Relaxed structures from a DFT study of an O vacancy near the interface of amorphous Al2O3 on amorphous InGaZnO4

They can include metastable forms and reference structures, such as a clean host or a free molecule. Learned potentials proposed many of the starting structures, and made any amorphous part.

A periodic cell (Al104Ga40In40O315Zn40, charge +1, net moment 1 μB), relaxed in HSE06:
539
Lattice="11 11 0 -11 11 0 0 0 25.6374" pbc="T T T"
Ga -2.637 3.729 0.152
O -3.407 9.446 0.217
O 0.303 20.888 0.22
O 7.65 9.551 0.309
O 0.299 9.889 0.285
Ga -2.679 14.735 0.306
In 2.592 3.877 0.478
In 2.587 14.991 0.479
O -5.275 7.167 0.64
O 5.72 7.19 0.653
Zn -4.066 11.208 0.659
Zn -7.427 11.503 0.662
Zn 3.526 11.652 0.66
In 3.582 7.34 1.016
In -1.545 19.999 1.019
O -1.944 5.192 1.093
In -0.03 6.104 1.126
In -7.391 7.509 1.059
O 1.44 7.685 1.111
In -1.587 9.053 1.062
Ga -5.255 16.284 1.069
O -2.039 16.327 1.083
Ga 5.686 16.269 1.054
In -0.047 17.11 1.13
O 1.406 18.681 1.099
Zn 7.964 11.796 1.171
O 5.749 14.149 1.163
O -5.111 14.212 1.177
O 3.881 5.303 1.304
O 3.844 16.401 1.302
O -1.952 2.537 1.508
Zn -0.036 2.861 1.607
O -7.632 9.773 1.581
O -7.912 13.166 1.634
O -1.895 13.679 1.619
Zn 0.018 13.873 1.618
O 0.405 0.945 1.726
O 0.396 11.951 1.744
O 2.977 13.304 1.696
Zn -9.511 9.594 1.811
Zn 1.537 9.58 1.866
O 4.736 11.182 2.127
O 0.907 4.424 2.171
O 0.897 15.484 2.177
O -5.185 11.265 2.324
Ga 5.444 12.855 2.382
O -1.367 7.459 2.488
O -2.204 10.549 2.475
O 8.931 10.524 2.48
O -1.304 18.499 2.531
Ga -5.184 13.086 2.565
O -4.61 5.513 2.831
Zn -2.568 5.688 2.898
O -4.638 16.605 2.883
Zn -2.544 16.788 2.944
O 4.191 7.811 2.999
O 7.145 12.424 3.038
O -6.666 7.673 3.067
Ga -0.636 11.27 3.081
Ga 10.487 11.269 3.15
Ga -8.139 12.979 3.431
Zn -2.367 2.678 3.451
O 0.349 9.658 3.466
In -6.69 9.841 3.462
Ga 2.758 12.961 3.477
Zn -2.146 13.837 3.522
O 0.47 20.686 3.504
In 4.098 9.881 3.614
O 1.041 6.668 3.672
O 1.144 17.702 3.696
O -3.838 13.032 3.822
Ga 1.338 4.822 3.944
Ga -0.299 7.904 3.927
O 4.596 13.53 3.903
O -6.397 13.651 3.872
Zn 5.027 15.557 3.922
Ga 1.373 15.857 3.946
Zn -6.011 15.662 3.99
Ga -0.195 18.922 3.951
In -3.609 10.886 4.138
O -8.069 11.304 4.122
O -1.839 4.329 4.205
Zn 2.859 7.083 4.249
In -4.952 7.274 4.258
In 6.013 7.357 4.253
O 6.014 9.419 4.298
In 7.533 10.77 4.282
O 2.732 11.354 4.329
O -1.728 15.536 4.275
Zn 2.957 18.055 4.277
O 1.63 2.946 4.351
O -4.932 9.335 4.398
O 1.583 14.004 4.369
O -1.003 1.413 4.49
O 3.183 5.152 4.535
O -0.91 12.416 4.492
O 3.255 16.107 4.546
O -3.074 6.831 4.976
Zn -9.331 10.111 5.046
O -3.125 17.937 5.049
O -7.964 8.778 5.132
Zn 1.446 10.047 5.076
O 2.907 8.777 5.17
O 6.261 15.019 5.389
O -2.258 10.039 5.523
Ga -5.306 13.376 5.5
O -4.853 15.185 5.534
Zn 0.033 2.89 5.6
Ga 5.558 13.335 5.576
O -0.374 8.084 5.721
O 8.816 10.079 5.717
Zn 0.079 13.971 5.68
O -0.341 19.069 5.731
O 0.789 4.862 5.836
In -2.784 4.931 5.928
O -4.438 11.848 5.938
O 6.65 11.927 5.875
O 0.854 15.912 5.861
In -2.79 16.013 5.958
O -5.897 6.777 6.12
O 5.011 6.831 6.055
In 2.734 3.972 6.33
In 2.742 15.037 6.375
In -1.262 11.528 6.507
In -2.362 8.188 6.558
O -6.89 13.28 6.559
O 4.039 13.28 6.599
Zn 0.274 6.511 6.708
O -10.109 10.691 6.736
Zn 0.295 17.515 6.734
In -2.276 19.189 6.685
O 0.786 10.713 6.776
In 9.851 11.489 6.806
In -7.072 8.254 6.939
In 3.866 8.27 6.959
O -1.311 13.584 7.036
O 1.433 2.497 7.146
O -1.317 2.588 7.063
Zn -8.274 11.899 7.095
Zn 2.643 11.892 7.063
O 1.443 13.545 7.196
O -1.625 6.265 7.332
O -6.831 10.353 7.305
O 4.2 10.375 7.267
Zn -5.41 16.38 7.351
O -1.59 17.233 7.368
Zn -5.382 5.428 7.469
O 1.701 7.668 7.63
O 1.8 18.627 7.596
In -4.64 10.794 7.672
In 6.42 10.829 7.682
O -3.625 4.449 7.774
O -3.967 8.774 7.795
O 7.023 8.802 7.792
O -3.602 15.429 7.793
O 3.94 4.47 7.944
Ga 0.86 20.222 7.891
Ga 0.792 9.28 7.964
O 3.979 15.474 7.975
O -2.588 11.403 8.171
O 8.415 11.42 8.366
In -2.94 13.551 8.511
In 8.034 13.578 8.53
Ga -6.609 13.707 8.524
O -0.851 19.886 8.473
O -4.943 12.877 8.646
O 6.024 12.889 8.586
Ga 4.34 13.701 8.556
O -0.895 9.036 8.671
In 0.219 3.049 8.773
In 0.221 14.011 8.832
Zn -2.479 5.547 8.988
O -6.792 8.296 9.039
O 4.181 8.328 9.039
Zn -2.456 16.488 9.017
O -7.681 12.149 9.078
O 3.286 12.146 9.078
O 5.863 6.122 9.236
Ga -7.123 10.189 9.195
Ga 3.885 10.231 9.157
O -0.076 1.043 9.347
O -5.094 6.091 9.346
O -9.033 9.735 9.342
O 1.973 9.755 9.356
O -1.573 3.842 9.618
Zn 2.238 7.591 9.6
In 6.288 8.142 9.638
O -0.052 12.085 9.567
O -1.581 14.777 9.642
Zn 2.251 18.557 9.579
In -4.707 8.139 9.659
O -5.309 10.368 9.796
O 5.671 10.407 9.8
O 1.615 3.905 10.015
In -1.657 10.928 10.011
Zn -9.37 11.527 10.027
O 1.652 14.902 10.022
Zn 1.653 11.496 10.146
Ga -1.036 18.925 10.071
O -2.696 7.073 10.23
Ga -1.028 7.91 10.185
O -2.696 18.058 10.198
O -6.522 14.443 10.336
Ga 4.686 5.298 10.358
O 0.468 6.927 10.426
In 9.38 11.21 10.42
O 4.488 14.407 10.374
Ga 4.686 16.27 10.437
O 0.461 17.936 10.392
Zn -4.885 12.237 10.55
Zn 6.031 12.295 10.529
O -2.935 12.505 10.599
O 7.95 12.725 10.638
O 3.195 6.413 10.78
O 3.207 17.418 10.789
Ga 2.84 3.025 11.16
Ga 2.829 14.025 11.212
O -1.266 9.382 11.334
O -1.275 20.362 11.266
In 1.187 5.333 11.631
O -8.873 12.412 11.63
In 1.167 16.337 11.607
In -1.859 3.045 11.708
O 2.165 12.409 11.718
In -1.82 13.839 11.748
O -7.608 9.36 11.85
O 3.375 9.346 11.866
O 5.433 5.926 12.012
Zn -3.508 6.357 11.997
Ga -6.784 7.513 12.006
Ga 4.214 7.514 11.987
O -5.103 8.466 11.979
O 5.888 8.478 11.956
Zn -3.457 17.275 11.96
O -5.585 5.923 12.08
O -5.766 12.225 12.237
O -0.066 3.698 12.302
O 5.24 12.206 12.258
O -0.063 14.69 12.262
O -0.905 1.022 12.438
Zn -6.009 10.333 12.421
Zn 4.991 10.32 12.395
O -2.887 15.526 12.398
O 2.819 4.222 12.527
O -2.908 4.63 12.462
O 2.837 15.274 12.52
O -0.879 12.084 12.803
Ga 0.885 1.248 12.954
Ga -1.206 8.962 13.138
Ga 0.943 12.259 13.076
Ga -1.208 19.913 13.071
O -2.707 7.79 13.246
O -2.708 18.762 13.204
Ga -8.727 9.115 13.32
Zn 4.34 4.894 13.427
O 0.538 8.283 13.444
Ga 2.285 9.106 13.352
O 0.533 19.272 13.416
O 3.265 7.337 13.525
Zn 4.343 15.871 13.488
O 3.246 18.373 13.532
O 0.585 16.613 13.65
O 0.588 5.618 13.66
Ga -5.07 13.047 13.69
Ga 5.969 13.01 13.696
Ga 6.679 8.435 13.767
Ga -4.319 8.459 13.802
O -3.22 13.19 13.774
O 7.834 13.193 13.76
O 1.542 10.747 13.932
O -9.513 10.756 13.867
O 5.882 14.806 14.032
O -5.129 14.851 14.023
Al 0.043 4.008 14.103
Al -3.269 4.092 14.1
O -4.769 10.205 14.087
O 6.259 10.188 14.079
Al 0.062 14.993 14.051
Al -3.243 15.062 14.061
O 0.823 2.413 14.333
O 1.024 13.539 14.34
O 9.507 9.987 14.534
O -1.504 9.954 14.631
Al 0.647 6.987 14.67
Al 0.644 17.982 14.654
In -1.699 12.083 14.804
In 9.306 12.093 14.793
O -1.553 14.805 14.844
O -1.591 3.839 14.874
O -3.52 16.582 15.04
O -3.556 5.605 15.075
O 3.116 9.222 15.12
O -7.927 9.254 15.107
O 5.742 7.599 15.22
Al -7.375 7.53 15.342
Al 3.65 7.5 15.336
O -5.262 7.636 15.253
O 4.13 5.688 15.356
O -5.692 12.466 15.373
O 5.352 12.454 15.389
O 4.129 16.719 15.361
O -0.796 7.242 15.632
Al -9.101 10.459 15.616
O -0.812 18.261 15.589
Al 1.961 10.437 15.672
Al 6.198 10.925 15.684
Al -4.824 10.954 15.688
O 3.054 3.387 15.803
O 1.98 6.77 15.756
O 3.09 14.416 15.841
Al -5.162 16.681 15.816
O 1.965 17.78 15.757
Al -5.181 5.736 15.876
O 0.67 4.252 16.029
Al -1.186 20.002 16.006
Al 1.376 2.51 16.069
Al 2.453 5.042 16.079
Al -2.363 6.506 16.076
Al -1.155 8.981 16.084
Al 1.419 13.529 16.091
O 0.679 15.272 16.11
Al 2.452 16.057 16.101
Al -2.366 17.505 16.068
O -3.184 11.338 16.229
O 7.843 11.317 16.227
O 8.183 8.277 16.34
O -8.781 11.997 16.305
O 2.255 12.003 16.32
O -2.803 8.262 16.385
O 0.483 9.664 16.392
Al -6.412 13.773 16.41
Al 4.616 13.774 16.415
O 0.435 20.694 16.371
O -0.509 1.878 16.476
O -0.459 12.882 16.461
Al -1.21 3.577 16.688
Al -1.158 14.584 16.669
O 5.539 9.748 16.802
O -5.471 9.774 16.816
O -5.248 15.104 16.782
O 5.746 15.129 16.797
Al 6.513 8.216 16.933
Al -4.478 8.25 16.955
O -2.075 5.156 17.215
O -2.053 16.153 17.198
O -7.051 7.688 17.292
O 3.977 7.662 17.303
O -2.907 13.822 17.251
O 8.06 13.819 17.264
O -4.346 6.421 17.396
O -4.315 17.394 17.352
Al -3.72 4.341 17.646
Al -3.705 15.332 17.622
O -8.282 10.181 17.717
O 2.744 10.165 17.705
O 2.512 5.207 17.85
Al -3.088 12.168 17.785
Al 7.908 12.156 17.784
Al -6.821 9.332 17.854
Al 4.203 9.309 17.861
O -6.713 12.944 17.924
O 4.306 12.935 17.921
O 2.529 16.224 17.868
O 1.525 2.586 18.052
Al 1.001 9.586 18.1
Al -8.372 12.059 18.144
Al 2.648 12.056 18.149
O 1.552 13.583 18.07
Al 0.972 20.598 18.084
Al 2.743 6.871 18.333
Al 2.728 17.892 18.333
O -0.679 3.524 18.505
O -0.663 14.52 18.505
O 1.387 7.945 18.563
O -0.792 9.103 18.579
O 6.493 11.53 18.649
Al 1.161 15.312 18.641
O 1.371 18.962 18.557
O -0.8 20.106 18.59
Al -0.113 1.803 18.67
Al 1.163 4.307 18.661
O -4.243 8.525 18.73
O 6.738 8.492 18.717
O -4.505 11.563 18.656
Al -0.094 12.798 18.655
O -10.14 11.219 18.845
O 0.89 11.211 18.846
O -1.656 11.821 18.755
O 9.322 11.831 18.78
O 0.128 5.745 18.927
O 0.132 16.756 18.911
Al -3.783 17.782 19.149
Al -1.538 5.057 19.246
Al -3.776 6.814 19.163
Al -1.529 16.056 19.215
O -3.524 4.768 19.35
O -2.039 6.845 19.349
Al -0.286 7.445 19.288
O -3.531 15.761 19.332
O -2.047 17.84 19.325
Al -0.298 18.45 19.284
Al -5.88 12.533 19.47
Al 5.123 12.514 19.455
O -6.441 9.367 19.634
O 4.574 9.366 19.648
Al -1.499 10.317 19.666
Al 9.497 10.314 19.667
Al -4.609 9.994 19.8
Al 6.399 9.976 19.796
O 3.482 6.747 19.944
O -7.657 11.906 19.887
O 3.38 11.879 19.888
O 3.469 17.761 19.937
O 1.92 4.246 20.341
O 1.896 15.245 20.343
O -5.035 6.421 20.359
O 5.97 6.406 20.366
O 5.971 13.85 20.399
O 0.47 1.931 20.463
O -2.991 10.196 20.51
O 8.01 10.155 20.513
O 0.475 12.919 20.46
O -5.006 13.822 20.459
Al -6.145 7.79 20.735
Al 4.86 7.775 20.746
Al -10.018 11.211 20.733
Al 0.992 11.207 20.737
Al -4.834 15.641 20.808
Al 6.156 15.664 20.788
O -8.921 9.771 20.86
O 2.082 9.765 20.859
Al -7.235 10.493 20.94
O -5.426 11.376 20.881
O 5.628 11.393 20.903
O -1.229 15.71 20.944
O -1.222 4.687 20.97
O 0.136 7.496 21.004
Al 3.772 10.467 20.965
Al 2.957 16.491 21.041
O 0.115 18.483 21.01
Al 2.974 5.488 21.065
O -0.543 10.394 21.101
O -0.549 21.39 21.1
Al 1.337 3.014 21.479
O -4.791 8.814 21.457
O 6.202 8.806 21.479
Al 1.329 14.004 21.481
O 4.384 15.6 21.625
O 4.393 4.583 21.652
Al 6.569 12.76 21.743
Al 0.078 5.794 21.814
Al 1.683 8.177 21.776
Al -4.387 12.676 21.812
Al 0.062 16.781 21.803
Al 1.682 19.169 21.765
O -7.373 8.235 22.006
O 3.638 8.262 22.017
O 1.853 6.303 22.148
Al -3.389 9.632 22.133
Al 7.617 9.593 22.134
O 1.832 17.281 22.143
O 8.249 13.305 22.235
O -3.798 4.844 22.301
O -2.727 13.358 22.252
O -3.81 15.882 22.328
Al -2.126 4.14 22.403
Al -2.125 15.218 22.401
O -8.28 13.446 22.499
O 2.717 13.449 22.511
O 0.509 4.011 22.632
O -9.995 11.467 22.555
O 1.038 11.466 22.556
O 0.455 14.979 22.63
O -7.118 10.928 22.756
O 3.916 10.924 22.759
Al -0.37 10.248 22.881
Al -6.834 14.364 22.916
Al 4.15 14.401 22.907
Al -0.366 21.208 22.871
O -1.926 9.095 22.996
O -3.987 11.117 23.002
O -1.919 20.041 22.969
O -1.15 6.01 23.072
O 7.105 11.116 23.08
O -5.371 13.394 23.129
O 5.638 13.458 23.092
O -1.225 16.926 23.077
O 0.789 8.862 23.291
Al -8.515 11.848 23.305
Al 2.517 11.841 23.328
O 0.797 19.845 23.269
O -5.92 6.457 23.607
O 5.025 6.464 23.621
Al -6.822 7.91 23.624
Al 4.208 7.969 23.643
Al -4.384 5.746 23.718
Al -5.627 10.832 23.718
Al 8.453 12.338 23.736
Al -4.416 16.8 23.74
Al -1.685 7.485 23.761
Al 5.393 10.87 23.791
Al -1.72 18.443 23.76
Al -2.287 12.715 23.862
O -1.663 3.677 24.156
O -3.376 7.144 24.204
O -5.609 9.128 24.238
O 9.947 11.448 24.167
O -0.991 11.518 24.193
O -1.669 14.532 24.207
O -3.412 18.201 24.242
Al 0.11 3.932 24.306
O 5.429 9.162 24.272
Al 0.118 14.888 24.317
O -6.917 14.455 24.685
O 4.058 14.549 24.658
O 2.896 8.133 24.804
O 2.864 19.036 24.758
Al 1.07 8.417 25.019
O -8.841 11.542 24.965
O 2.155 11.471 24.99
Al -5.261 13.631 25.018
Al 5.686 13.64 25.013
Al 1.079 19.368 24.994
O -4.299 4.589 25.119
O 5.071 11.936 25.121
O 7.532 12.947 25.146
O -4.291 15.618 25.105
O 1.054 5.098 25.225
O -0.703 7.662 25.244
Al -4.425 8.197 25.181
O -5.782 11.798 25.215
O -3.477 12.95 25.178
O 0.995 16.108 25.205
O -0.691 18.625 25.198
O 0.538 2.546 25.318
Al 6.62 8.311 25.288
O 0.597 13.533 25.324
Al 0.445 0.72 25.475
Al 0.442 11.716 25.516
